Relaxed surfaces of AgLiInAlO4 (P21/m)

Miller indices refer to the conventional cell with roughly a = 5.3 Å, b = 3.0 Å, c = 10.9 Å, beta = 89.6°. A slab's termination, or an adsorbate's site, needn't be the most stable one. Unless it was free, the lattice is the bulk crystal's, which may come from another functional.

A (001) slab (2 Ag, 2 Al, 2 In, 2 Li and 8 O atoms), relaxed in r2SCAN:
16
Lattice="3.0061 0 0 0 5.3728 0 0 0 25.2367" pbc="T T F"
Li 2.255 4.217 7.487
O 0.752 3.426 8.338
O 2.255 0.333 8.515
In 2.255 2.255 9.426
Al 0.752 4.99 9.552
O 0.752 1.227 10.549
O 2.255 4.152 10.493
Ag 0.752 1.312 12.648
Ag 2.255 4.06 12.589
O 0.752 1.22 14.743
O 2.255 4.146 14.687
Al 2.255 0.383 15.685
In 0.752 3.118 15.811
O 0.752 5.04 16.721
O 2.255 1.947 16.899
Li 0.752 1.156 17.75

A (101) slab (6 Ag, 6 Al, 6 In, 6 Li and 24 O atoms), relaxed in r2SCAN:
48
Lattice="3.0061 0 0 0 12.2271 0 0 0 28.5835" pbc="T T F"
O 0.752 0.078 7.269
In 2.255 1.359 7.834
Ag 0.752 10.42 8.179
O 0.752 2.873 8.268
Li 2.255 4.374 8.387
O 0.752 6.001 8.503
Al 2.255 7.097 8.843
O 0.752 8.415 8.872
O 2.255 1.413 9.981
Al 0.752 2.614 10.191
O 2.255 3.929 10.408
Li 0.752 5.454 10.447
O 2.255 6.943 10.69
Ag 2.255 11.684 10.706
In 0.752 8.422 11.111
O 2.255 9.81 11.64
O 0.752 2.403 12.09
In 2.255 3.804 12.614
Ag 0.752 0.525 13.039
O 0.752 5.251 13.141
Li 2.255 6.68 13.31
O 0.752 8.291 13.307
Al 2.255 9.583 13.542
O 0.752 10.799 13.801
O 2.255 3.711 14.782
Al 0.752 4.926 15.041
O 2.255 6.219 15.277
Li 0.752 7.83 15.274
O 2.255 9.259 15.443
Ag 2.255 1.757 15.544
In 0.752 10.706 15.969
O 2.255 12.107 16.493
O 0.752 4.699 16.943
In 2.255 6.087 17.473
Ag 0.752 2.825 17.877
O 0.752 7.567 17.894
Li 2.255 9.056 18.136
O 0.752 10.58 18.175
Al 2.255 11.896 18.392
O 0.752 0.869 18.602
O 2.255 6.095 19.711
Al 0.752 7.412 19.74
O 2.255 8.508 20.081
Li 0.752 10.136 20.197
O 2.255 11.637 20.316
Ag 2.255 4.089 20.404
In 0.752 0.924 20.749
O 2.255 2.204 21.315
